Relaxed structures: P63/mmc Mg(10-10) on Pnma YFeO3(110)

3 cells of Mg(10-10) on 1 of YFeO3(110), with [0001] along [001]; the film is strained by +0.3% and −0.2% in the plane and +0.1% along its normal. The learned potential PET-MAD placed the film on the substrate, for up to three pairs of terminations. DFT then relaxed up to 6 Å on each side of the interface, with the rest of the substrate held and the rest of the film rigid, and the same atoms of each slab alone.

The interface (Fe20Mg30O60Y20), relaxed in r2SCAN+rVV10:
130
Lattice="5.2531 0 0 0 9.4075 0 0 0 50.4" pbc="T T F"
O 0.61 1.928 7.648
Y 5.139 4.022 7.66
O 2.923 3.968 7.76
O 4.502 6.119 8.105
Fe 2.839 5.56 8.826
Fe 0.044 0.779 8.9
Y 2.405 2.622 9.549
O 0.977 4.454 9.465
O 2.099 7.083 9.597
O 4.369 8.872 9.797
O 1.621 0.537 9.917
O 4.559 2.222 9.994
Y 5.238 6.773 10.084
O 3.607 4.76 10.403
Fe 2.664 8.552 10.783
Fe 5.207 3.838 11.054
O 1.542 2.841 11.609
Y 0.096 0.847 11.797
O 0.545 5.492 11.93
O 3.674 7.247 12
O 1.065 8.214 12.046
O 3.186 0.557 12.197
Y 2.707 5.218 12.395
O 4.205 3.188 12.582
Fe 2.627 2.211 13.157
Fe 0 6.915 13.157
O 1.009 1.217 13.781
Y 2.527 8.67 13.966
O 2.045 3.862 14.107
O 4.244 5.559 14.271
O 1.617 6.611 14.291
O 4.672 8.308 14.456
Y 5.154 3.5 14.597
O 3.636 1.546 14.781
Fe 0 0.551 15.405
Fe 2.627 5.255 15.405
O 1.617 8.965 16.029
Y 0.099 7.01 16.213
O 0.582 2.202 16.354
O 3.636 3.899 16.519
O 1.009 4.951 16.539
O 3.208 6.648 16.704
Y 2.726 1.84 16.845
O 4.244 9.293 17.029
Fe 0 3.595 17.653
Fe 2.627 8.299 17.653
O 1.009 7.305 18.277
Y 2.527 5.35 18.461
O 2.045 0.542 18.602
O 4.244 2.24 18.767
O 1.617 3.291 18.787
O 4.672 4.988 18.951
Y 5.154 0.18 19.092
O 3.636 7.633 19.276
Fe 2.627 1.935 19.901
Fe 0 6.639 19.901
O 1.617 5.645 20.525
Y 0.099 3.69 20.709
O 0.582 8.29 20.85
O 3.636 0.58 21.014
O 1.009 1.631 21.034
O 3.208 3.328 21.199
Y 2.726 7.928 21.34
O 4.244 5.974 21.524
Fe 0 0.276 22.148
Fe 2.627 4.979 22.148
O 1.009 3.985 22.773
Y 2.527 2.031 22.957
O 2.045 6.63 23.098
O 4.244 8.327 23.262
O 1.617 9.379 23.282
O 4.672 1.669 23.447
Y 5.154 6.268 23.588
O 3.636 4.314 23.772
Fe 0.009 3.326 24.382
Fe 2.626 8.001 24.398
O 1.625 2.343 25.012
Y 0.118 0.381 25.19
O 0.632 4.967 25.342
O 3.589 6.622 25.538
O 1.001 7.754 25.562
O 3.245 9.381 25.7
Y 2.738 4.537 25.85
O 4.252 2.652 26.028
Fe 2.62 1.623 26.598
Fe 5.251 6.325 26.611
O 0.985 0.688 27.318
Y 2.519 8.127 27.429
O 2.003 3.174 27.749
O 4.432 4.865 27.871
O 1.719 6.051 27.879
Y 5.114 2.724 28.081
O 4.582 7.547 28.133
O 3.697 0.888 28.274
Fe 2.696 4.708 28.777
Fe 0.002 9.154 28.886
Mg 0.148 6.068 29.212
O 1.769 8.617 29.582
Y 2.573 1.359 30.037
O 3.554 3.412 30.097
O 0.382 1.563 30.298
Mg 2.749 7.63 30.953
Mg 2.523 4.664 31.342
Mg 5.069 3.126 31.464
Mg 0.038 0.076 31.76
Mg 5.248 6.292 32.13
Mg 2.684 9.388 33.541
Mg 2.613 3.007 33.754
Mg 2.646 6.257 33.857
Mg 0.014 1.52 34.582
Mg 0.004 4.606 34.607
Mg 0.028 7.859 34.681
Mg 2.638 1.521 36.501
Mg 2.638 4.657 36.501
Mg 2.638 7.793 36.501
Mg 0.012 3.089 37.409
Mg 0.012 6.225 37.409
Mg 0.012 9.361 37.409
Mg 2.642 3.089 39.262
Mg 2.642 6.225 39.262
Mg 2.642 9.361 39.262
Mg 0.015 1.521 40.113
Mg 0.015 4.657 40.113
Mg 0.015 7.792 40.113
Mg 2.644 1.518 42.042
Mg 2.644 4.654 42.042
Mg 2.644 7.789 42.042
Mg 0.018 3.087 42.802
Mg 0.018 6.222 42.802
Mg 0.018 9.358 42.802

The strained slab of P63/mmc Mg(10-10) alone (Mg30), relaxed in r2SCAN+rVV10:
30
Lattice="5.2531 0 0 0 9.4075 0 0 0 25.6" pbc="T T F"
Mg 2.445 1.099 6.954
Mg 2.445 4.235 6.954
Mg 2.445 7.371 6.954
Mg 5.07 2.666 7.713
Mg 5.07 5.802 7.713
Mg 5.07 8.938 7.713
Mg 2.441 2.669 9.642
Mg 2.441 5.805 9.642
Mg 2.441 8.94 9.642
Mg 5.066 1.101 10.493
Mg 5.066 4.237 10.493
Mg 5.066 7.372 10.493
Mg 2.437 1.1 12.345
Mg 2.437 4.235 12.345
Mg 2.437 7.371 12.345
Mg 5.063 2.667 13.253
Mg 5.063 5.803 13.253
Mg 5.063 8.939 13.253
Mg 2.44 2.668 15.106
Mg 2.44 5.803 15.106
Mg 2.44 8.939 15.106
Mg 5.066 1.099 15.957
Mg 5.066 4.235 15.957
Mg 5.066 7.371 15.957
Mg 2.442 1.096 17.887
Mg 2.442 4.232 17.887
Mg 2.442 7.368 17.887
Mg 5.069 2.665 18.646
Mg 5.069 5.801 18.646
Mg 5.069 8.937 18.646

The interface (Fe20Mg30O60Y20), relaxed in r2SCAN+rVV10:
130
Lattice="5.2531 0 0 0 9.4075 0 0 0 50.4" pbc="T T F"
O 0.538 9.022 7.408
O 3.393 1.252 7.816
Y 2.548 8.656 7.885
O 3.698 6.58 7.96
Fe 5.028 0.721 8.61
Fe 2.511 5.604 8.896
O 1.206 4.359 9.084
Y 2.589 2.501 9.443
O 1.83 7.228 9.631
O 1.544 0.527 9.828
O 4.13 8.871 9.824
O 4.782 2.257 9.855
Y 4.962 6.833 9.911
O 3.693 4.801 10.193
Fe 0.086 3.873 10.799
Fe 2.529 8.58 10.906
O 1.642 2.903 11.499
Y 0.084 0.934 11.664
O 0.578 5.533 11.714
O 3.618 7.202 11.937
O 3.18 0.582 12.138
O 0.999 8.287 12.065
Y 2.74 5.135 12.287
O 4.251 3.189 12.436
Fe 2.627 2.211 13.072
Fe 0 6.915 13.072
O 1.009 1.217 13.696
Y 2.527 8.67 13.88
O 2.045 3.862 14.021
O 4.244 5.559 14.185
O 1.617 6.611 14.205
O 4.672 8.308 14.37
Y 5.154 3.5 14.511
O 3.636 1.546 14.695
Fe 0 0.551 15.319
Fe 2.627 5.255 15.319
O 1.617 8.965 15.944
Y 0.099 7.01 16.128
O 0.582 2.202 16.269
O 3.636 3.899 16.433
O 1.009 4.951 16.453
O 3.208 6.648 16.618
Y 2.726 1.84 16.759
O 4.244 9.293 16.943
Fe 0 3.595 17.567
Fe 2.627 8.299 17.567
O 1.009 7.305 18.191
Y 2.527 5.35 18.375
O 2.045 0.542 18.516
O 4.244 2.24 18.681
O 1.617 3.291 18.701
O 4.672 4.988 18.866
Y 5.154 0.18 19.006
O 3.636 7.633 19.191
Fe 2.627 1.935 19.815
Fe 0 6.639 19.815
O 1.617 5.645 20.439
Y 0.099 3.69 20.623
O 0.582 8.29 20.764
O 3.636 0.58 20.929
O 1.009 1.631 20.949
O 3.208 3.328 21.113
Y 2.726 7.928 21.254
O 4.244 5.974 21.438
Fe 0 0.276 22.063
Fe 2.627 4.979 22.063
O 1.009 3.985 22.687
Y 2.527 2.031 22.871
O 2.045 6.63 23.012
O 4.244 8.327 23.176
O 1.617 9.379 23.196
O 4.672 1.669 23.361
Y 5.154 6.268 23.502
O 3.636 4.314 23.686
Fe 0.013 3.324 24.299
Fe 2.632 8.024 24.321
O 1.634 2.342 24.93
Y 0.11 0.409 25.138
O 0.597 4.975 25.246
O 3.594 6.63 25.416
O 0.989 7.762 25.469
Y 2.727 4.551 25.737
O 3.241 9.377 25.684
O 4.282 2.604 25.943
Fe 5.209 6.388 26.492
Fe 2.64 1.62 26.576
O 0.975 0.69 27.263
Y 2.422 8.138 27.401
O 2.029 3.249 27.547
O 4.289 4.864 27.661
O 1.548 6.087 27.7
Y 5.181 2.754 27.974
O 4.512 7.67 27.979
O 3.67 1.025 28.499
Fe 2.558 4.63 28.681
Fe 5.185 9.34 29.013
Y 5.202 6.073 29.338
O 1.614 8.495 29.588
Mg 2.501 0.9 30.098
O 0.533 3.969 30.051
O 3.037 5.753 30.172
Mg 2.474 7.434 31.05
Mg 2.137 4.36 31.28
Mg 4.982 2.778 31.479
Mg 5.044 9.147 31.973
Mg 5.046 6.16 32.542
Mg 2.48 2.465 33.567
Mg 2.443 8.816 33.835
Mg 2.426 5.737 34.059
Mg 5.09 1.097 34.788
Mg 5.083 4.127 34.754
Mg 5.071 7.436 35.061
Mg 2.44 1.058 36.733
Mg 2.44 4.194 36.733
Mg 2.44 7.329 36.733
Mg 5.067 2.626 37.641
Mg 5.067 5.761 37.641
Mg 5.067 8.897 37.641
Mg 2.444 2.626 39.494
Mg 2.444 5.762 39.494
Mg 2.444 8.897 39.494
Mg 5.07 1.058 40.345
Mg 5.07 4.193 40.345
Mg 5.07 7.329 40.345
Mg 2.446 1.054 42.274
Mg 2.446 4.19 42.274
Mg 2.446 7.326 42.274
Mg 5.073 2.623 43.034
Mg 5.073 5.759 43.034
Mg 5.073 8.895 43.034
